Relaxed crystal structures

AlV4SiO8 (F-43m), relaxed in r2SCAN:
{"group": "F-43m", "cell": {"a": 8.222}, "sites": [["Al", "4a", 0, 0, 0], ["Si", "4c", 0.25, 0.25, 0.25], ["V", "16e", 0.6245, 0.6245, 0.6245], ["O", "16e", 0.3655, 0.3655, 0.3655], ["O", "16e", 0.8756, 0.8756, 0.8756]]}

MgAlV4O8 (F-43m), relaxed in r2SCAN:
{"group": "F-43m", "cell": {"a": 8.303}, "sites": [["Al", "4a", 0, 0, 0], ["Mg", "4c", 0.25, 0.25, 0.25], ["V", "16e", 0.6263, 0.6263, 0.6263], ["O", "16e", 0.3848, 0.3848, 0.3848], ["O", "16e", 0.876, 0.876, 0.876]]}

MgAl2V3O8 (R-3m), relaxed in r2SCAN:
{"group": "R-3m", "cell": {"a": 5.766, "c": 14.474}, "sites": [["Mg", "3a", 0, 0, 0], ["V", "9d", 0.5, 0, 0.5], ["Al", "6c", 0, 0, 0.3767], ["O", "6c", 0, 0, 0.2508], ["O", "18h", 0.1654, 0.8346, 0.0838]]}

Al2TiV3O8 (R-3m), relaxed in r2SCAN:
{"group": "R-3m", "cell": {"a": 5.832, "c": 14.418}, "sites": [["Ti", "3a", 0, 0, 0], ["V", "9d", 0.5, 0, 0.5], ["Al", "6c", 0, 0, 0.3735], ["O", "6c", 0, 0, 0.2508], ["O", "18h", 0.1672, 0.8328, 0.081]]}

LiMgAl4V6O16 (R-3m), relaxed in r2SCAN:
{"group": "R-3m", "cell": {"a": 5.759, "c": 28.671}, "sites": [["Mg", "3a", 0, 0, 0], ["Li", "3b", 0, 0, 0.5], ["V", "18h", 0.4995, 0.5005, 0.2486], ["Al", "6c", 0, 0, 0.1892], ["Al", "6c", 0, 0, 0.3116], ["O", "6c", 0, 0, 0.1267], ["O", "6c", 0, 0, 0.3746], ["O", "18h", 0.8357, 0.1643, 0.0426], ["O", "18h", 0.8338, 0.1662, 0.5437]]}

LiAl2V3O8 (R-3m), relaxed in r2SCAN:
{"group": "R-3m", "cell": {"a": 5.748, "c": 14.183}, "sites": [["Li", "3a", 0, 0, 0], ["V", "9d", 0.5, 0, 0.5], ["Al", "6c", 0, 0, 0.3786], ["O", "6c", 0, 0, 0.2522], ["O", "18h", 0.1648, 0.8352, 0.0878]]}

LiMgAl4V6O16 (C2221), relaxed in r2SCAN:
{"group": "C222_1", "cell": {"a": 11.594, "b": 11.599, "c": 8.176}, "sites": [["Li", "4a", 0.1256, 0, 0], ["Mg", "4b", 0, 0.3768, 0.25], ["Al", "8c", 0.1208, 0.1272, 0.373], ["Al", "8c", 0.1244, 0.3752, 0.6213], ["V", "4a", 0.6306, 0, 0], ["V", "4b", 0, 0.8778, 0.25], ["V", "8c", 0.1268, 0.248, 0.9979], ["V", "8c", 0.2473, 0.1218, 0.748], ["O", "8c", 0.0019, 0.1307, 0.9942], ["O", "8c", 0.0048, 0.3735, 0.999], ["O", "8c", 0.1229, 0.0013, 0.7439], ["O", "8c", 0.1243, 0.2492, 0.7486], ["O", "8c", 0.1259, 0.2521, 0.2458], ["O", "8c", 0.1267, 0.4995, 0.7485], ["O", "8c", 0.2475, 0.1288, 0.499], ["O", "8c", 0.2493, 0.3702, 0.4929]]}

LiMgAl4V6O16 (R3m), relaxed in r2SCAN:
{"group": "R3m", "cell": {"a": 5.771, "c": 28.78}, "sites": [["Al", "3a", 0, 0, 0], ["Li", "3a", 0, 0, 0.5009], ["V", "9b", 0.5008, 0.4992, 0.2502], ["V", "9b", 0.4976, 0.5024, 0.7536], ["Al", "3a", 0, 0, 0.1915], ["Al", "3a", 0, 0, 0.8125], ["Mg", "3a", 0, 0, 0.3154], ["Al", "3a", 0, 0, 0.6882], ["O", "3a", 0, 0, 0.1299], ["O", "3a", 0, 0, 0.8747], ["O", "3a", 0, 0, 0.3829], ["O", "3a", 0, 0, 0.6261], ["O", "9b", 0.8412, 0.1588, 0.0401], ["O", "9b", 0.1488, 0.8512, 0.9599], ["O", "9b", 0.8326, 0.1674, 0.5467], ["O", "9b", 0.1676, 0.8324, 0.4578]]}
